Relaxed structures: P-4m2 Ga2AsP(001) [zincblende (100)] on Cmc21 Cs2S3(010)

4 cells of Ga2AsP(001) on 1 of Cs2S3(010), with [010] along [100]; the film is strained by +2.1% and −2.0% in the plane and +0.0% along its normal. The learned potential PET-MAD placed the film on the substrate, for up to three pairs of terminations. DFT then relaxed up to 6 Å on each side of the interface, with the rest of the substrate held and the rest of the film rigid, and the same atoms of each slab alone.

The interface (16 As, 16 Cs, 32 Ga, 16 P and 24 S atoms), relaxed in r2SCAN+rVV10:
104
Lattice="7.6703 0 0 0 7.9851 0 0 0 56" pbc="T T F"
Cs 7.667 0.148 6.651
Cs 3.835 5.561 6.841
S 2.157 2.639 7.57
S 5.506 2.642 7.583
S 3.83 1.474 7.994
S 7.662 5.481 8.923
S 1.686 6.635 9.361
S 5.971 6.634 9.367
Cs 0.005 1.77 10.146
Cs 3.834 3.892 10.477
Cs 3.835 7.94 11.969
Cs 0 5.717 12.341
S 1.674 2.646 13.056
S 5.996 2.646 13.056
S 0 1.493 13.507
S 3.835 5.485 14.428
S 2.161 6.638 14.879
S 5.509 6.638 14.879
Cs 3.835 1.725 15.594
Cs 0 3.948 15.966
Cs 0 7.94 17.445
Cs 3.835 5.717 17.818
S 2.161 2.646 18.533
S 5.509 2.646 18.533
S 3.835 1.493 18.983
S 0 5.485 19.905
S 1.674 6.638 20.355
S 5.996 6.638 20.355
Cs 0 1.725 21.07
Cs 3.835 3.948 21.443
Cs 3.822 7.926 22.902
Cs 0.083 5.785 23.352
S 5.917 2.641 23.896
S 1.62 2.556 23.998
S 7.558 1.458 24.408
S 3.511 5.554 25.571
S 5.275 6.596 25.684
S 2.002 6.805 26.361
Cs 3.804 1.91 26.693
Cs 7.546 3.899 26.728
Ga 1.995 6.65 28.718
P 1.886 0.805 29.534
P 1.977 4.505 29.527
P 5.759 0.465 29.569
P 5.742 4.841 29.609
Ga 5.764 2.649 29.849
Ga 0.049 0.588 31.004
Ga 3.769 0.609 30.975
Ga 0.087 4.707 30.976
Ga 3.791 4.71 31.032
As 3.823 2.648 32.411
As 0.022 2.655 32.396
As 0.014 6.634 32.465
As 3.83 6.666 32.468
Ga 1.919 2.653 33.908
Ga 5.761 2.655 33.882
Ga 1.921 6.649 33.928
Ga 5.757 6.647 33.917
P 1.922 0.658 35.224
P 5.757 0.658 35.224
P 1.922 4.651 35.224
P 5.757 4.651 35.224
Ga 0.005 0.658 36.594
Ga 3.84 0.658 36.594
Ga 0.005 4.651 36.594
Ga 3.84 4.651 36.594
As 0.005 2.655 38.005
As 3.84 2.655 38.005
As 0.005 6.647 38.005
As 3.84 6.647 38.005
Ga 1.922 2.655 39.472
Ga 5.757 2.655 39.472
Ga 1.922 6.647 39.472
Ga 5.757 6.647 39.472
P 1.922 0.658 40.786
P 5.757 0.658 40.786
P 1.922 4.651 40.786
P 5.757 4.651 40.786
Ga 0.005 0.658 42.157
Ga 3.84 0.658 42.157
Ga 0.005 4.651 42.157
Ga 3.84 4.651 42.157
As 0.005 2.655 43.568
As 3.84 2.655 43.568
As 0.005 6.647 43.568
As 3.84 6.647 43.568
Ga 1.922 2.655 45.035
Ga 5.757 2.655 45.035
Ga 1.922 6.647 45.035
Ga 5.757 6.647 45.035
P 1.921 0.667 46.336
P 5.757 0.65 46.336
P 1.922 4.643 46.336
P 5.757 4.66 46.336
Ga 0.004 0.662 47.735
Ga 3.84 0.66 47.734
Ga 0.005 4.653 47.734
Ga 3.84 4.655 47.735
As 4.184 2.657 49.235
As 7.328 2.658 49.231
As 0.349 6.65 49.235
As 3.493 6.65 49.231
Ga 1.921 2.654 49.376
Ga 5.757 6.646 49.376

The strained slab of P-4m2 Ga2AsP(001) [zincblende (100)] alone (16 As, 32 Ga and 16 P atoms), relaxed in r2SCAN+rVV10:
64
Lattice="7.6703 0 0 0 7.9851 0 0 0 33.6" pbc="T T F"
Ga 5.749 2.653 6.779
Ga 1.914 6.646 6.779
P 5.75 0.455 6.92
P 1.914 0.858 6.919
P 1.915 4.448 6.92
P 5.75 4.85 6.92
Ga 3.832 0.657 8.378
Ga 7.668 0.657 8.378
Ga 3.833 4.649 8.378
Ga 7.667 4.649 8.378
As 0.006 2.653 9.811
As 3.824 2.653 9.811
As 3.841 6.646 9.811
As 7.659 6.646 9.811
Ga 1.915 2.653 11.289
Ga 5.75 2.653 11.275
Ga 1.915 6.646 11.275
Ga 5.75 6.646 11.289
P 1.915 0.657 12.595
P 5.751 0.657 12.595
P 1.915 4.649 12.595
P 5.751 4.649 12.595
Ga 3.833 0.657 13.965
Ga 7.668 0.657 13.965
Ga 3.833 4.649 13.965
Ga 7.668 4.649 13.965
As 3.833 2.653 15.376
As 7.668 2.653 15.376
As 3.833 6.646 15.376
As 7.668 6.646 15.376
Ga 1.916 2.653 16.843
Ga 5.751 2.653 16.843
Ga 1.916 6.646 16.843
Ga 5.751 6.646 16.843
P 1.915 0.657 18.157
P 5.751 0.657 18.157
P 1.915 4.649 18.157
P 5.751 4.649 18.157
Ga 3.833 0.657 19.527
Ga 7.668 0.657 19.527
Ga 3.833 4.649 19.527
Ga 7.668 4.649 19.527
As 3.833 2.653 20.938
As 7.668 2.653 20.938
As 3.833 6.646 20.938
As 7.668 6.646 20.938
Ga 1.916 2.653 22.405
Ga 5.751 2.653 22.405
Ga 1.916 6.646 22.405
Ga 5.751 6.646 22.405
P 5.751 0.649 23.707
P 1.915 0.665 23.706
P 1.916 4.641 23.707
P 5.75 4.658 23.706
Ga 3.833 0.658 25.105
Ga 7.668 0.661 25.105
Ga 3.833 4.653 25.105
Ga 7.668 4.651 25.105
As 4.178 2.655 26.606
As 7.322 2.656 26.602
As 0.343 6.648 26.606
As 3.487 6.649 26.602
Ga 1.915 2.652 26.746
Ga 5.75 6.645 26.746

The interface (16 As, 16 Cs, 32 Ga, 16 P and 24 S atoms), relaxed in r2SCAN+rVV10:
104
Lattice="7.6703 0 0 0 7.9851 0 0 0 56" pbc="T T F"
Cs 7.667 0.148 6.649
Cs 3.835 5.561 6.84
S 2.157 2.639 7.569
S 5.506 2.642 7.581
S 3.83 1.474 7.993
S 7.662 5.481 8.922
S 1.686 6.635 9.36
S 5.971 6.634 9.366
Cs 0.005 1.77 10.145
Cs 3.834 3.892 10.475
Cs 3.835 7.94 11.968
Cs 0 5.717 12.34
S 1.674 2.646 13.055
S 5.996 2.646 13.055
S 0 1.493 13.506
S 3.835 5.485 14.427
S 2.161 6.638 14.878
S 5.509 6.638 14.878
Cs 3.835 1.725 15.593
Cs 0 3.948 15.965
Cs 0 7.94 17.444
Cs 3.835 5.717 17.817
S 2.161 2.646 18.532
S 5.509 2.646 18.532
S 3.835 1.493 18.982
S 0 5.485 19.903
S 1.674 6.638 20.354
S 5.996 6.638 20.354
Cs 0 1.725 21.069
Cs 3.835 3.948 21.441
Cs 3.843 7.971 22.88
Cs 0.101 5.843 23.361
S 5.963 2.711 23.88
S 1.657 2.602 23.984
S 7.59 1.519 24.41
S 3.498 5.67 25.589
S 5.291 6.665 25.688
S 2.015 6.962 26.358
Cs 3.919 2.029 26.644
Cs 7.657 3.952 26.737
Ga 2.069 6.846 28.727
As 5.864 0.586 29.578
As 1.97 1.105 29.553
As 2.088 4.611 29.564
As 5.836 5.175 29.614
Ga 5.842 2.877 29.869
Ga 0.142 0.814 31.137
Ga 3.869 0.83 31.093
Ga 0.179 4.914 31.097
Ga 3.899 4.929 31.166
P 0.106 2.873 32.433
P 3.941 2.868 32.442
P 0.124 6.85 32.489
P 3.919 6.888 32.496
Ga 2.02 2.873 33.826
Ga 5.861 2.873 33.826
Ga 5.859 6.867 33.837
Ga 2.02 6.869 33.864
As 2.023 0.878 35.248
As 5.858 0.878 35.248
As 2.023 4.871 35.248
As 5.858 4.871 35.248
Ga 0.105 0.878 36.715
Ga 3.94 0.878 36.715
Ga 0.105 4.871 36.715
Ga 3.94 4.871 36.715
P 0.105 2.874 38.029
P 3.94 2.874 38.029
P 0.105 6.867 38.029
P 3.94 6.867 38.029
Ga 2.023 2.874 39.4
Ga 5.858 2.874 39.4
Ga 2.023 6.867 39.4
Ga 5.858 6.867 39.4
As 2.023 0.878 40.811
As 5.858 0.878 40.811
As 2.023 4.871 40.811
As 5.858 4.871 40.811
Ga 0.105 0.878 42.278
Ga 3.94 0.878 42.278
Ga 0.105 4.871 42.278
Ga 3.94 4.871 42.278
P 0.105 2.874 43.592
P 3.94 2.874 43.592
P 0.105 6.867 43.592
P 3.94 6.867 43.592
Ga 2.023 2.874 44.962
Ga 5.858 2.874 44.962
Ga 2.023 6.867 44.962
Ga 5.858 6.867 44.962
As 2.02 0.878 46.355
As 5.857 0.878 46.356
As 2.022 4.871 46.356
As 5.856 4.871 46.355
Ga 0.104 0.879 47.847
Ga 3.938 0.88 47.844
Ga 0.103 4.872 47.844
Ga 3.939 4.872 47.847
P 4.195 2.876 49.244
P 7.518 2.879 49.242
P 0.36 6.868 49.244
P 3.683 6.871 49.242
Ga 2.022 2.873 49.382
Ga 5.858 6.866 49.382

The strained slab of P-4m2 Ga2AsP(001) [zincblende (100)] alone (16 As, 32 Ga and 16 P atoms), relaxed in r2SCAN+rVV10:
64
Lattice="7.6703 0 0 0 7.9851 0 0 0 33.6" pbc="T T F"
Ga 5.861 2.88 6.792
Ga 2.024 6.873 6.792
As 5.861 0.579 6.923
As 2.025 1.189 6.922
As 2.026 4.572 6.923
As 5.861 5.181 6.923
Ga 0.109 0.883 8.493
Ga 3.943 0.883 8.492
Ga 0.108 4.876 8.493
Ga 3.943 4.876 8.493
P 0.103 2.879 9.831
P 3.949 2.879 9.831
P 0.114 6.872 9.831
P 3.938 6.873 9.831
Ga 2.026 2.879 11.198
Ga 5.861 2.88 11.206
Ga 2.026 6.872 11.206
Ga 5.861 6.872 11.198
As 2.025 0.883 12.608
As 5.861 0.883 12.608
As 2.025 4.876 12.608
As 5.861 4.876 12.608
Ga 0.108 0.883 14.075
Ga 3.943 0.883 14.075
Ga 0.108 4.876 14.075
Ga 3.943 4.876 14.075
P 0.108 2.879 15.389
P 3.943 2.879 15.389
P 0.108 6.872 15.389
P 3.943 6.872 15.389
Ga 2.026 2.88 16.76
Ga 5.861 2.88 16.76
Ga 2.026 6.872 16.76
Ga 5.861 6.872 16.76
As 2.025 0.883 18.171
As 5.861 0.883 18.171
As 2.025 4.876 18.171
As 5.861 4.876 18.171
Ga 0.108 0.883 19.638
Ga 3.943 0.883 19.638
Ga 0.108 4.876 19.638
Ga 3.943 4.876 19.638
P 0.108 2.879 20.952
P 3.943 2.879 20.952
P 0.108 6.872 20.952
P 3.943 6.872 20.952
Ga 2.026 2.88 22.322
Ga 5.861 2.88 22.322
Ga 2.026 6.872 22.322
Ga 5.861 6.872 22.322
As 2.023 0.883 23.715
As 5.859 0.883 23.716
As 2.024 4.876 23.716
As 5.858 4.876 23.715
Ga 0.107 0.885 25.207
Ga 3.941 0.885 25.204
Ga 0.106 4.878 25.204
Ga 3.942 4.877 25.207
P 4.198 2.881 26.604
P 7.521 2.884 26.602
P 0.363 6.873 26.604
P 3.686 6.876 26.602
Ga 2.025 2.879 26.742
Ga 5.86 6.871 26.742
